Relaxed surfaces of Be2BO3F (Pbca)

Miller indices refer to the conventional cell with roughly a = 9.7 Å, b = 12.3 Å, c = 4.4 Å. A slab's termination, or an adsorbate's site, needn't be the most stable one. Unless it was free, the lattice is the bulk crystal's, which may come from another functional.

A (010) slab (8 B, 16 Be, 8 F and 24 O atoms), relaxed in r2SCAN:
56
Lattice="4.4292 0 0 0 9.4838 0 0 0 24.3312" pbc="T T F"
O 0.638 4.626 7.019
O 1.577 9.367 7.019
F 3.565 1.536 7.055
F 3.078 6.278 7.055
Be 3.035 0.147 7.201
Be 3.609 4.889 7.201
B 1.311 3.795 7.809
B 0.904 8.537 7.809
O 2.706 3.805 7.855
O 3.938 8.547 7.855
Be 3.565 2.519 8.313
Be 3.079 7.261 8.313
O 0.658 2.891 8.639
O 1.557 7.633 8.639
O 2.853 1.749 9.557
O 3.791 6.491 9.557
Be 1.325 2.18 9.893
Be 0.889 6.921 9.893
O 0.469 0.9 10.396
O 1.746 5.642 10.396
B 3.53 0.956 10.453
B 3.114 5.698 10.453
F 1.32 3.192 11.116
F 0.895 7.934 11.116
O 2.844 0.24 11.402
Be 0.964 4.678 11.437
O 3.8 4.982 11.402
Be 1.251 9.42 11.437
O 0.629 0.24 12.93
Be 3.179 4.678 12.894
O 1.585 4.982 12.93
Be 3.465 9.42 12.894
F 3.534 3.192 13.215
F 3.11 7.934 13.215
O 2.684 0.9 13.935
B 1.315 0.956 13.878
O 3.96 5.642 13.935
B 0.899 5.698 13.878
Be 3.54 2.18 14.438
Be 3.104 6.921 14.438
O 0.638 1.749 14.774
O 1.576 6.491 14.774
O 2.872 2.891 15.692
O 3.771 7.633 15.692
Be 1.351 2.519 16.018
Be 0.864 7.261 16.018
O 0.491 3.805 16.476
B 3.526 3.795 16.522
O 1.723 8.547 16.476
B 3.118 8.537 16.522
Be 0.82 0.147 17.131
Be 1.394 4.889 17.131
F 1.351 1.536 17.276
O 2.852 4.626 17.313
F 0.864 6.278 17.276
O 3.791 9.367 17.313
